Relaxed structures from a DFT study of interstitial Ni at the C core of the basal 90° Shockley partial in SiC (P63mc)

They can include metastable forms and reference structures, such as a clean host or a free molecule. Learned potentials proposed many of the starting structures, and made any amorphous part.

The defect in the dipole's cell (C448NiSi448, charge -2), relaxed in r2SCAN:
897
Lattice="19.5527 -20.1928 -1.5565 17.7566 20.1928 1.5522 0 0 12.3107" pbc="T T T"
C 17.572 -17.967 -0.022
Si 19.364 -17.343 -0.021
C 19.449 -15.449 -0.018
Si 15.937 -14.8 -0.015
Si 21.239 -14.821 -0.021
C 15.971 -12.912 -0.012
C 21.282 -12.917 -0.017
Si 14.207 -12.282 -0.009
Si 19.512 -12.289 -0.015
Si 24.849 -12.301 -0.02
C 14.21 -10.414 -0.007
C 19.524 -10.397 -0.01
C 24.865 -10.389 -0.014
Si 12.434 -9.801 -0.006
Si 17.746 -9.77 -0.008
Si 23.085 -9.751 -0.012
Si 28.435 -9.762 -0.014
C 12.426 -7.937 -0.009
C 17.73 -7.88 -0.004
C 23.081 -7.841 -0.007
C 28.447 -7.83 -0.007
Si 8.891 -7.338 -0.012
Si 14.183 -7.299 -0.004
Si 19.496 -7.243 -0.005
Si 24.863 -7.196 -0.007
Si 30.24 -7.209 -0.016
C 8.898 -5.493 -0.019
C 14.156 -5.434 0
C 19.449 -5.354 -0.002
C 24.837 -5.284 -0.001
C 30.266 -5.29 -0.02
Si 10.665 -4.9 -0.015
Si 5.429 -4.784 -0.01
Si 15.891 -4.759 0
Si 21.21 -4.706 -0.004
Si 32.088 -4.693 -0.013
Si 26.625 -4.618 0.033
C 10.691 -3.083 -0.017
C 5.5 -2.897 -0.007
C 15.807 -2.872 0.005
C 21.1 -2.812 -0.006
C 32.167 -2.787 -0.02
Si 8.986 -2.381 -0.019
Si 14.016 -2.276 0.003
Si 3.789 -2.225 -0.009
Si 19.278 -2.2 0.002
Si 24.649 -2.115 0.015
Si 30.38 -2.111 -0.03
C 13.792 -0.394 0.027
C 3.941 -0.329 -0.02
C 19.068 -0.315 0.006
C 36.002 -0.305 -0.015
Si 11.942 0.137 0.018
Si 17.246 0.302 0.022
C 26.57 -2.684 0.093
C 9.296 -0.586 0.093
Si 27.17 0.537 0.373
Si 8.324 0.226 1.393
Si 25.081 0.536 1.407
C 20.219 -17.977 1.521
Si 22.028 -17.357 1.522
C 22.11 -15.458 1.52
C 16.803 -15.436 1.522
Si 18.581 -14.81 1.52
Si 23.911 -14.84 1.517
C 13.326 -12.89 1.53
C 18.623 -12.914 1.523
C 23.949 -12.926 1.52
Si 16.857 -12.286 1.526
Si 22.176 -12.29 1.522
C 11.553 -10.42 1.535
C 16.865 -10.405 1.53
C 22.192 -10.389 1.527
C 27.541 -10.402 1.526
Si 9.776 -9.808 1.534
Si 15.089 -9.786 1.533
Si 20.411 -9.761 1.529
Si 25.763 -9.75 1.526
C 9.774 -7.95 1.529
C 15.075 -7.908 1.536
C 20.398 -7.862 1.533
C 25.767 -7.827 1.531
Si 11.543 -7.341 1.535
Si 16.832 -7.263 1.536
Si 22.172 -7.224 1.532
Si 27.554 -7.187 1.536
C 11.536 -5.495 1.537
C 6.271 -5.444 1.527
C 16.789 -5.382 1.541
C 22.128 -5.33 1.535
C 27.563 -5.267 1.548
Si 8.046 -4.851 1.522
Si 13.271 -4.819 1.539
Si 18.537 -4.729 1.538
Si 23.899 -4.675 1.536
Si 29.391 -4.658 1.533
C 8.094 -3.015 1.51
C 2.896 -2.856 1.536
C 13.238 -2.943 1.55
C 18.43 -2.838 1.541
C 23.785 -2.781 1.539
C 29.459 -2.76 1.532
Si 11.473 -2.41 1.529
Si 6.416 -2.266 1.514
Si 16.622 -2.225 1.55
Si 21.947 -2.175 1.537
Si 33.122 -2.177 1.523
C 6.523 -0.365 1.496
C 1.33 -0.312 1.536
C 21.701 -0.292 1.535
C 33.357 -0.284 1.496
Si 3.139 0.309 1.536
Si 19.899 0.326 1.546
Si 35.158 0.334 1.516
Si 29.926 0.391 1.523
C 8.72 2.129 1.477
C 3.328 2.204 1.532
C 19.725 2.219 1.547
Si 10.635 2.631 1.535
Si 5.152 2.813 1.523
Si 21.466 2.866 1.544
Si 31.855 2.89 1.541
C 10.635 4.598 1.54
C 5.23 4.717 1.528
C 16.056 4.7 1.547
C 21.394 4.75 1.55
C 31.919 4.774 1.542
Si 7.041 5.323 1.518
Si 12.429 5.269 1.545
Si 17.826 5.348 1.547
C 7.069 7.245 1.532
C 12.428 7.201 1.545
C 17.794 7.246 1.547
C 28.425 7.317 1.547
Si 10.646 7.843 1.541
Si 16.006 7.86 1.547
Si 21.342 7.891 1.55
C 10.658 9.769 1.544
C 16.008 9.759 1.547
C 21.333 9.769 1.548
C 26.646 9.773 1.549
Si 14.23 10.394 1.546
Si 19.563 10.4 1.547
Si 24.872 10.392 1.549
C 14.257 12.304 1.548
C 19.581 12.291 1.546
C 24.873 12.256 1.546
Si 16.047 12.927 1.547
Si 21.359 12.912 1.546
C 16.103 14.822 1.547
C 21.402 14.793 1.545
Si 17.902 15.452 1.546
C 18.008 17.348 1.547
Si 16.261 17.993 1.545
Si 27.667 -2.094 1.608
Ni 10.607 -0.466 1.575
C 16.395 -0.341 1.565
Si 14.547 0.257 1.592
C 14.362 2.156 1.558
C 30.08 2.284 1.558
C 24.91 2.386 1.555
Si 16.132 2.804 1.552
Si 26.66 2.991 1.604
C 26.663 4.845 1.577
Si 23.144 5.406 1.556
Si 28.424 5.455 1.55
C 23.119 7.284 1.553
Si 26.651 7.916 1.555
C 28.157 -0.241 1.738
C 9.064 -0.512 2.857
Si 8.964 -2.336 3.004
Si 24.69 -2.119 3.047
C 30.819 -0.252 3.013
C 24.417 -0.236 3.004
Si 32.562 0.357 3.048
Si 7.872 2.776 3.028
C 17.566 -17.966 3.058
Si 19.359 -17.34 3.058
C 19.445 -15.447 3.059
Si 15.947 -14.786 3.063
Si 21.235 -14.818 3.057
C 15.977 -12.903 3.066
C 21.279 -12.915 3.06
Si 14.209 -12.284 3.071
Si 19.51 -12.288 3.063
Si 24.85 -12.3 3.059
C 14.212 -10.416 3.073
C 19.523 -10.397 3.068
C 24.866 -10.388 3.064
Si 12.436 -9.805 3.073
Si 17.745 -9.771 3.07
Si 23.086 -9.751 3.066
Si 28.436 -9.758 3.066
C 12.43 -7.944 3.074
C 17.729 -7.881 3.074
C 23.082 -7.841 3.07
C 28.447 -7.827 3.075
Si 8.896 -7.342 3.068
Si 14.184 -7.298 3.076
Si 19.495 -7.243 3.073
Si 24.864 -7.197 3.07
Si 30.24 -7.208 3.076
C 8.905 -5.495 3.061
C 14.155 -5.429 3.082
C 19.447 -5.355 3.076
C 24.839 -5.287 3.071
C 30.269 -5.29 3.084
Si 10.662 -4.881 3.077
Si 5.439 -4.776 3.066
Si 15.889 -4.756 3.081
Si 21.208 -4.708 3.074
Si 32.095 -4.7 3.073
Si 26.628 -4.62 3.077
C 10.678 -3.037 3.099
C 5.527 -2.886 3.065
C 15.797 -2.867 3.091
C 21.093 -2.816 3.075
C 32.186 -2.805 3.075
C 26.579 -2.688 3.08
Si 14.001 -2.265 3.103
Si 3.808 -2.223 3.072
Si 19.274 -2.201 3.08
Si 30.417 -2.115 3.069
C 3.98 -0.328 3.081
C 19.056 -0.318 3.077
C 35.994 -0.303 3.066
Si 0.497 0.323 3.079
Si 5.796 0.277 3.073
Si 17.247 0.302 3.089
Si 22.559 0.361 3.052
C 11.619 2.076 3.104
C 6.025 2.175 3.064
C 17.066 2.197 3.086
C 22.355 2.247 3.085
C 32.706 2.251 3.073
Si 13.414 2.743 3.094
Si 18.818 2.839 3.083
Si 24.069 2.931 3.105
Si 34.481 2.868 3.069
Si 29.274 2.995 3.093
C 7.922 4.685 3.06
C 13.356 4.657 3.085
C 18.737 4.728 3.085
C 24.029 4.802 3.105
C 29.298 4.846 3.084
Si 9.74 5.266 3.074
Si 15.137 5.317 3.085
Si 20.495 5.374 3.087
Si 25.781 5.446 3.111
Si 31.068 5.431 3.081
C 9.752 7.206 3.08
C 15.114 7.227 3.085
C 20.462 7.264 3.087
C 25.77 7.31 3.097
Si 13.323 7.844 3.083
Si 7.974 7.866 3.075
Si 18.681 7.878 3.085
Si 23.995 7.909 3.092
Si 29.31 7.914 3.087
C 13.331 9.758 3.084
C 18.676 9.766 3.085
C 23.987 9.773 3.087
Si 11.554 10.413 3.083
Si 16.902 10.397 3.084
Si 22.217 10.4 3.086
C 11.573 12.341 3.086
C 16.926 12.297 3.085
C 22.226 12.279 3.085
Si 13.372 12.947 3.084
Si 18.71 12.923 3.085
Si 24.002 12.886 3.083
C 13.418 14.848 3.084
C 18.764 14.813 3.085
Si 20.555 15.443 3.085
Si 15.23 15.465 3.085
C 15.331 17.363 3.083
Si 18.918 17.984 3.087
C 13.707 -0.392 3.157
C 27.524 2.374 3.15
Si 11.752 0.131 3.264
Si 27.875 0.562 3.444
Si 8.511 0.213 4.401
Si 29.969 0.537 4.47
C 8.788 2.114 4.541
C 20.217 -17.975 4.594
Si 22.024 -17.353 4.594
C 22.107 -15.455 4.594
C 16.799 -15.438 4.601
Si 18.578 -14.81 4.599
Si 23.908 -14.836 4.591
C 13.323 -12.898 4.609
C 18.621 -12.914 4.602
C 23.946 -12.924 4.596
Si 16.857 -12.285 4.606
Si 22.175 -12.289 4.599
C 11.554 -10.421 4.613
C 16.864 -10.404 4.61
C 22.192 -10.388 4.604
C 27.541 -10.399 4.603
Si 9.777 -9.811 4.613
Si 15.088 -9.783 4.612
Si 20.411 -9.76 4.607
Si 25.763 -9.747 4.604
C 9.776 -7.954 4.608
C 15.074 -7.905 4.616
C 20.4 -7.86 4.61
C 25.766 -7.824 4.609
Si 11.544 -7.343 4.613
Si 16.832 -7.262 4.614
Si 22.175 -7.221 4.609
Si 27.55 -7.177 4.615
C 11.537 -5.495 4.617
C 6.281 -5.44 4.601
C 16.788 -5.381 4.619
C 22.136 -5.324 4.612
C 27.541 -5.242 4.627
Si 8.058 -4.845 4.593
Si 13.269 -4.816 4.624
Si 18.538 -4.73 4.617
Si 23.911 -4.667 4.609
Si 29.345 -4.606 4.609
C 8.121 -2.986 4.564
C 2.905 -2.854 4.612
C 13.223 -2.94 4.641
C 18.431 -2.838 4.62
C 23.82 -2.765 4.601
C 29.342 -2.632 4.604
Si 6.44 -2.266 4.597
Si 16.628 -2.223 4.626
Si 21.96 -2.172 4.606
Si 33.132 -2.178 4.605
C 6.67 -0.369 4.606
C 1.355 -0.312 4.621
C 16.424 -0.339 4.631
C 21.704 -0.293 4.582
C 33.357 -0.285 4.602
Si 3.18 0.307 4.634
Si 14.598 0.271 4.642
Si 19.901 0.327 4.603
Si 35.156 0.335 4.608
Si 25.121 0.387 4.603
C 3.348 2.202 4.621
C 14.39 2.167 4.626
C 19.721 2.22 4.619
C 24.957 2.285 4.636
C 30.138 2.387 4.621
Si 10.671 2.676 4.617
Si 5.181 2.801 4.62
Si 16.15 2.814 4.623
Si 21.46 2.866 4.621
Si 31.888 2.933 4.614
C 10.648 4.622 4.622
C 5.239 4.71 4.614
C 16.065 4.708 4.623
C 21.392 4.752 4.625
C 31.938 4.803 4.617
Si 7.048 5.322 4.607
Si 12.442 5.284 4.622
Si 17.833 5.352 4.623
Si 23.138 5.419 4.631
Si 28.424 5.444 4.634
C 7.071 7.245 4.615
C 12.432 7.21 4.623
C 17.798 7.25 4.624
C 23.115 7.293 4.63
C 28.426 7.31 4.628
Si 10.649 7.85 4.617
Si 16.009 7.864 4.622
Si 21.34 7.895 4.627
Si 26.652 7.915 4.633
C 10.659 9.773 4.621
C 16.009 9.762 4.622
C 21.332 9.772 4.625
C 26.647 9.772 4.627
Si 14.231 10.398 4.621
Si 19.563 10.403 4.624
Si 24.873 10.391 4.626
C 14.256 12.308 4.623
C 19.583 12.294 4.624
C 24.876 12.258 4.621
Si 16.048 12.929 4.623
Si 21.362 12.916 4.623
C 16.103 14.824 4.623
C 21.41 14.799 4.622
Si 17.903 15.454 4.624
C 18.008 17.351 4.626
Si 16.258 17.994 4.624
Si 11.451 -2.401 4.671
Si 27.385 -2.065 4.675
Si 26.667 2.972 4.678
C 26.661 4.831 4.653
C 26.896 -0.233 4.802
C 11.067 -0.582 4.951
C 9.544 -0.548 5.681
C 17.568 -17.967 6.131
Si 19.358 -17.34 6.131
C 19.445 -15.447 6.135
Si 15.937 -14.8 6.141
Si 21.234 -14.817 6.133
C 15.971 -12.912 6.144
C 21.279 -12.914 6.137
Si 14.207 -12.283 6.146
Si 19.51 -12.287 6.141
Si 24.849 -12.298 6.133
C 14.21 -10.415 6.149
C 19.523 -10.396 6.145
C 24.866 -10.387 6.141
Si 17.746 -9.769 6.148
Si 23.085 -9.75 6.143
Si 28.436 -9.757 6.142
C 23.081 -7.84 6.148
C 28.447 -7.827 6.148
Si 8.893 -7.343 6.144
Si 24.863 -7.195 6.149
Si 30.24 -7.207 6.14
C 8.905 -5.5 6.133
C 30.266 -5.289 6.135
Si 5.437 -4.789 6.138
Si 32.088 -4.692 6.142
C 5.525 -2.907 6.128
C 21.103 -2.812 6.148
C 32.166 -2.787 6.135
Si 9.007 -2.376 6.073
Si 30.379 -2.111 6.125
C 24.238 -0.261 6.107
C 36.006 -0.305 6.138
C 30.639 -0.219 6.077
Si 0.497 0.324 6.148
Si 22.494 0.351 6.133
Si 32.493 0.368 6.119
Si 7.955 2.74 6.111
Si 34.475 2.865 6.15
C 7.947 4.668 6.138
Si 12.435 -9.802 6.153
C 12.427 -7.938 6.156
C 17.731 -7.879 6.151
Si 14.182 -7.294 6.157
Si 19.497 -7.242 6.15
C 14.153 -5.422 6.165
C 19.451 -5.354 6.153
C 24.837 -5.283 6.154
Si 10.664 -4.901 6.165
Si 15.891 -4.756 6.161
Si 21.212 -4.706 6.15
Si 26.625 -4.617 6.188
C 10.683 -3.08 6.188
C 15.804 -2.867 6.169
C 26.571 -2.684 6.248
Si 14.016 -2.264 6.179
Si 3.82 -2.228 6.15
Si 19.283 -2.2 6.154
Si 24.649 -2.115 6.17
C 13.826 -0.375 6.199
C 4.06 -0.333 6.18
C 19.078 -0.314 6.153
Si 5.946 0.253 6.204
Si 17.264 0.307 6.164
C 11.694 2.115 6.159
C 6.089 2.159 6.162
C 17.071 2.201 6.165
C 22.345 2.247 6.156
C 32.692 2.253 6.151
C 27.513 2.353 6.229
Si 13.463 2.783 6.16
Si 18.823 2.84 6.162
Si 24.063 2.935 6.158
Si 29.266 2.944 6.176
C 13.38 4.684 6.162
C 18.74 4.729 6.163
C 24.026 4.803 6.163
C 29.291 4.815 6.17
Si 9.754 5.287 6.153
Si 15.155 5.332 6.161
Si 20.498 5.375 6.165
Si 25.78 5.443 6.185
Si 31.061 5.42 6.159
C 9.755 7.219 6.157
C 15.123 7.237 6.162
C 20.464 7.264 6.165
C 25.769 7.309 6.174
Si 7.975 7.874 6.152
Si 13.332 7.855 6.159
Si 18.682 7.879 6.163
Si 23.994 7.908 6.169
Si 29.31 7.915 6.165
C 13.336 9.763 6.16
C 18.676 9.767 6.163
C 23.988 9.773 6.165
Si 11.558 10.412 6.161
Si 16.902 10.398 6.162
Si 22.218 10.401 6.163
C 11.579 12.332 6.164
C 16.926 12.298 6.162
C 22.229 12.281 6.161
Si 13.375 12.945 6.164
Si 18.711 12.924 6.162
Si 24.006 12.887 6.159
C 13.424 14.845 6.166
C 18.766 14.814 6.162
Si 20.558 15.444 6.162
Si 15.233 15.464 6.164
C 15.338 17.362 6.164
Si 18.926 17.984 6.165
Si 12.025 0.21 6.271
Si 27.17 0.537 6.529
Si 9.453 0.223 7.412
C 8.121 -2.991 7.627
C 33.354 -0.284 7.648
Si 25.08 0.536 7.563
C 8.98 2.133 7.591
C 20.212 -17.976 7.667
Si 22.02 -17.353 7.663
C 22.106 -15.455 7.668
C 16.802 -15.436 7.678
Si 18.58 -14.809 7.675
Si 23.908 -14.835 7.661
C 13.326 -12.891 7.686
C 18.622 -12.914 7.679
C 23.946 -12.924 7.67
Si 16.857 -12.286 7.682
Si 22.175 -12.289 7.676
C 11.551 -10.421 7.691
C 16.865 -10.405 7.685
C 22.192 -10.388 7.682
C 27.541 -10.4 7.68
Si 9.776 -9.806 7.692
Si 15.09 -9.786 7.688
Si 20.411 -9.761 7.684
Si 25.763 -9.749 7.681
C 9.773 -7.946 7.688
C 15.077 -7.908 7.691
C 20.399 -7.862 7.688
C 25.767 -7.826 7.686
Si 11.542 -7.335 7.698
Si 16.834 -7.263 7.691
Si 22.173 -7.224 7.687
Si 27.554 -7.186 7.692
C 11.53 -5.486 7.707
C 6.277 -5.439 7.682
C 16.793 -5.382 7.695
C 22.129 -5.33 7.69
C 27.563 -5.266 7.704
Si 8.059 -4.836 7.662
Si 13.257 -4.798 7.702
Si 18.542 -4.73 7.693
Si 23.9 -4.674 7.692
Si 29.391 -4.657 7.688
C 2.903 -2.863 7.683
C 13.201 -2.911 7.714
C 18.44 -2.838 7.694
C 23.786 -2.781 7.694
C 29.459 -2.76 7.688
Si 6.413 -2.345 7.684
Si 11.422 -2.323 7.718
Si 16.639 -2.223 7.703
Si 21.949 -2.174 7.692
Si 33.121 -2.177 7.677
C 1.341 -0.313 7.682
C 16.444 -0.337 7.71
C 21.703 -0.292 7.69
Si 3.156 0.307 7.684
Si 14.635 0.278 7.732
Si 19.902 0.327 7.7
Si 35.153 0.334 7.665
Si 29.925 0.391 7.678
C 3.339 2.204 7.683
C 14.394 2.175 7.711
C 19.725 2.22 7.702
C 30.08 2.284 7.713
C 24.909 2.386 7.71
Si 5.174 2.805 7.675
Si 10.762 2.767 7.684
Si 16.155 2.819 7.706
Si 21.466 2.866 7.7
Si 31.855 2.89 7.696
C 5.237 4.713 7.68
C 10.69 4.674 7.693
C 16.069 4.713 7.703
C 21.394 4.751 7.705
C 26.663 4.844 7.733
C 31.918 4.774 7.697
Si 7.048 5.324 7.667
Si 12.468 5.315 7.7
Si 17.835 5.355 7.702
Si 23.144 5.407 7.711
Si 28.424 5.455 7.706
C 7.07 7.247 7.685
C 12.444 7.229 7.7
C 17.799 7.252 7.702
C 23.119 7.285 7.709
C 28.425 7.316 7.703
Si 10.653 7.854 7.698
Si 16.012 7.867 7.702
Si 21.342 7.893 7.705
Si 26.651 7.916 7.711
C 10.66 9.775 7.7
C 16.01 9.764 7.702
C 21.334 9.771 7.702
C 26.646 9.774 7.706
Si 14.232 10.398 7.702
Si 19.563 10.401 7.702
Si 24.872 10.392 7.704
C 14.257 12.307 7.703
C 19.582 12.292 7.701
C 24.874 12.258 7.699
Si 16.048 12.928 7.702
Si 21.362 12.912 7.7
C 16.104 14.823 7.702
C 21.408 14.792 7.698
Si 17.904 15.452 7.701
C 18.011 17.348 7.701
Si 16.263 17.993 7.7
Si 27.666 -2.094 7.764
C 6.718 -0.493 7.821
C 11.209 -0.425 7.789
Si 26.66 2.99 7.76
C 28.156 -0.241 7.894
C 8.177 -0.453 8.535
Si 7.929 2.743 9.136
C 17.567 -17.967 9.212
Si 19.358 -17.342 9.21
C 19.446 -15.448 9.213
Si 15.948 -14.787 9.219
Si 21.235 -14.819 9.21
C 15.977 -12.904 9.222
C 21.28 -12.916 9.215
Si 14.209 -12.284 9.226
Si 19.511 -12.288 9.219
Si 24.85 -12.302 9.21
C 14.212 -10.417 9.227
C 19.523 -10.397 9.223
C 24.867 -10.389 9.219
Si 12.437 -9.805 9.228
Si 17.746 -9.771 9.225
Si 23.086 -9.752 9.221
Si 28.435 -9.759 9.222
C 12.432 -7.945 9.228
C 17.731 -7.881 9.229
C 23.082 -7.841 9.226
C 28.447 -7.828 9.231
Si 8.891 -7.328 9.224
Si 14.185 -7.296 9.227
Si 19.496 -7.244 9.228
Si 24.864 -7.197 9.226
Si 30.24 -7.208 9.233
C 8.89 -5.477 9.216
C 14.157 -5.427 9.228
C 19.449 -5.356 9.232
C 24.839 -5.287 9.227
C 30.268 -5.29 9.24
Si 5.429 -4.798 9.229
Si 10.633 -4.833 9.224
Si 15.892 -4.756 9.234
Si 21.21 -4.708 9.23
Si 32.094 -4.7 9.228
Si 26.628 -4.62 9.233
C 10.607 -2.971 9.227
C 5.512 -2.923 9.231
C 15.809 -2.867 9.238
C 21.097 -2.817 9.23
C 32.186 -2.805 9.23
C 26.578 -2.688 9.236
Si 3.801 -2.239 9.224
Si 8.873 -2.227 9.24
Si 19.28 -2.202 9.236
Si 24.69 -2.119 9.203
Si 30.417 -2.115 9.224
C 3.956 -0.339 9.23
C 19.065 -0.318 9.235
C 30.819 -0.252 9.168
C 35.985 -0.303 9.212
C 24.416 -0.237 9.16
Si 5.762 0.247 9.238
Si 0.484 0.323 9.218
Si 17.263 0.306 9.249
Si 22.558 0.361 9.209
Si 32.562 0.357 9.202
C 11.676 2.123 9.245
C 6.048 2.151 9.195
C 17.07 2.201 9.247
C 22.354 2.247 9.241
C 32.705 2.251 9.228
Si 18.821 2.842 9.242
Si 34.48 2.867 9.224
Si 29.274 2.995 9.249
C 7.941 4.668 9.183
C 13.378 4.683 9.242
C 18.739 4.73 9.242
C 29.298 4.846 9.24
Si 9.753 5.28 9.227
Si 15.153 5.331 9.244
Si 20.497 5.375 9.243
Si 31.068 5.431 9.237
C 9.754 7.215 9.235
C 15.122 7.237 9.241
C 20.464 7.265 9.243
Si 7.975 7.87 9.227
Si 13.331 7.854 9.243
Si 18.682 7.879 9.242
Si 23.995 7.909 9.247
Si 29.31 7.913 9.243
C 13.334 9.765 9.242
C 18.676 9.767 9.241
C 23.987 9.774 9.243
Si 11.555 10.416 9.24
Si 16.902 10.397 9.241
Si 22.218 10.4 9.242
C 11.573 12.342 9.242
C 16.926 12.297 9.241
C 22.228 12.279 9.24
Si 13.372 12.947 9.241
Si 18.71 12.922 9.24
Si 24.005 12.888 9.238
C 13.418 14.849 9.239
C 18.765 14.811 9.239
Si 20.557 15.437 9.237
Si 15.23 15.464 9.239
C 15.33 17.363 9.236
Si 18.924 17.982 9.236
Si 14.018 -2.262 9.25
C 13.813 -0.375 9.267
Si 11.983 0.218 9.289
C 27.524 2.374 9.306
Si 13.453 2.781 9.254
Si 24.068 2.931 9.26
C 24.029 4.801 9.261
Si 25.78 5.445 9.267
C 25.769 7.31 9.253
Si 27.875 0.562 9.6
Si 8.344 0.256 10.298
Si 29.97 0.537 10.626
C 20.216 -17.977 10.747
Si 22.023 -17.355 10.743
C 22.108 -15.457 10.747
Si 23.91 -14.838 10.741
C 23.948 -12.926 10.749
C 11.532 -5.484 10.748
C 21.702 -0.293 10.741
C 8.748 2.122 10.686
Si 5.162 2.81 10.739
C 5.234 4.714 10.75
Si 7.048 5.313 10.739
C 16.801 -15.439 10.757
Si 18.581 -14.812 10.755
C 13.322 -12.897 10.764
C 18.623 -12.916 10.758
Si 16.858 -12.286 10.761
Si 22.176 -12.291 10.754
C 11.552 -10.42 10.767
C 16.865 -10.405 10.765
C 22.192 -10.39 10.759
C 27.54 -10.405 10.757
Si 9.776 -9.806 10.767
Si 15.09 -9.784 10.765
Si 20.412 -9.761 10.762
Si 25.763 -9.75 10.759
C 9.773 -7.947 10.761
C 15.076 -7.906 10.767
C 20.4 -7.861 10.766
C 25.766 -7.826 10.765
Si 11.541 -7.333 10.757
Si 16.833 -7.263 10.768
Si 22.175 -7.221 10.765
Si 27.55 -7.178 10.77
C 6.268 -5.452 10.765
C 16.791 -5.382 10.772
C 22.135 -5.324 10.768
C 27.541 -5.243 10.782
Si 8.035 -4.836 10.754
Si 13.272 -4.817 10.768
Si 18.539 -4.73 10.771
Si 23.911 -4.667 10.765
Si 29.345 -4.607 10.765
C 8.066 -2.989 10.763
C 13.232 -2.956 10.773
C 2.892 -2.862 10.762
C 18.435 -2.839 10.774
C 23.82 -2.765 10.758
C 29.342 -2.632 10.76
Si 11.454 -2.376 10.762
Si 6.398 -2.276 10.773
Si 16.634 -2.225 10.78
Si 21.96 -2.172 10.763
Si 33.132 -2.178 10.76
Si 27.385 -2.065 10.831
C 11.25 -0.539 10.768
C 6.588 -0.381 10.777
C 1.316 -0.314 10.759
C 16.432 -0.339 10.789
C 33.357 -0.286 10.756
Si 3.117 0.309 10.759
Si 14.613 0.271 10.807
Si 19.898 0.326 10.765
Si 35.155 0.334 10.761
Si 25.121 0.387 10.759
C 3.329 2.204 10.753
C 14.387 2.168 10.794
C 19.72 2.219 10.779
C 24.957 2.285 10.791
C 30.138 2.386 10.776
Si 10.655 2.651 10.763
Si 16.148 2.814 10.788
Si 21.459 2.866 10.778
Si 31.889 2.932 10.77
Si 26.667 2.972 10.833
C 10.641 4.61 10.77
C 16.065 4.708 10.783
C 21.391 4.752 10.782
C 26.66 4.831 10.808
C 31.938 4.803 10.773
Si 12.436 5.279 10.778
Si 17.832 5.352 10.782
Si 23.138 5.419 10.787
Si 28.424 5.444 10.789
C 7.071 7.24 10.759
C 12.43 7.208 10.777
C 17.798 7.249 10.781
C 23.115 7.293 10.786
C 28.425 7.309 10.784
Si 10.648 7.847 10.776
Si 16.01 7.864 10.782
Si 21.34 7.895 10.783
Si 26.651 7.916 10.789
C 10.658 9.771 10.778
C 16.009 9.762 10.781
C 21.332 9.771 10.78
C 26.646 9.773 10.783
Si 14.231 10.398 10.781
Si 19.562 10.4 10.78
Si 24.873 10.393 10.781
C 14.256 12.308 10.78
C 19.579 12.29 10.779
C 24.874 12.26 10.778
Si 16.047 12.928 10.779
Si 21.358 12.909 10.779
C 16.102 14.823 10.778
C 21.401 14.787 10.777
Si 17.902 15.452 10.777
C 18.006 17.349 10.774
Si 16.256 17.993 10.774
C 9.751 -0.613 10.955
C 26.896 -0.234 10.957
C 30.641 -0.219 12.233
Si 7.859 2.753 12.242
C 24.238 -0.261 12.263
Si 0.489 0.322 12.304
Si 5.752 0.282 12.282
Si 22.494 0.351 12.29
Si 32.495 0.367 12.275
C 11.63 2.076 12.314
C 6.007 2.176 12.282
C 17.065 2.196 12.327
C 22.346 2.246 12.312
C 32.694 2.252 12.307
Si 13.417 2.754 12.324
Si 18.818 2.837 12.321
Si 24.063 2.935 12.314
Si 29.266 2.944 12.331
Si 34.477 2.864 12.306
C 7.92 4.674 12.28
C 13.359 4.662 12.319
C 18.737 4.726 12.321
C 24.026 4.803 12.319
C 29.291 4.815 12.326
Si 9.736 5.26 12.306
Si 15.139 5.319 12.32
Si 20.496 5.373 12.321
Si 25.78 5.443 12.34
Si 31.061 5.42 12.315
C 9.751 7.203 12.312
C 15.116 7.228 12.318
C 20.463 7.263 12.321
C 25.769 7.308 12.329
Si 13.324 7.842 12.318
Si 7.974 7.863 12.305
Si 18.681 7.877 12.321
Si 23.994 7.908 12.325
Si 29.31 7.915 12.32
C 13.333 9.755 12.318
C 18.675 9.765 12.319
C 23.987 9.773 12.321
Si 11.556 10.408 12.317
Si 16.901 10.396 12.319
Si 22.216 10.398 12.32
C 11.579 12.329 12.32
C 16.925 12.296 12.319
C 22.225 12.276 12.318
Si 13.375 12.944 12.32
Si 18.708 12.922 12.318
Si 24.001 12.882 12.318
C 13.424 14.845 12.322
C 18.761 14.811 12.317
Si 20.552 15.437 12.316
Si 15.233 15.463 12.318
C 15.338 17.362 12.318
Si 18.914 17.982 12.314
C 27.513 2.353 12.385
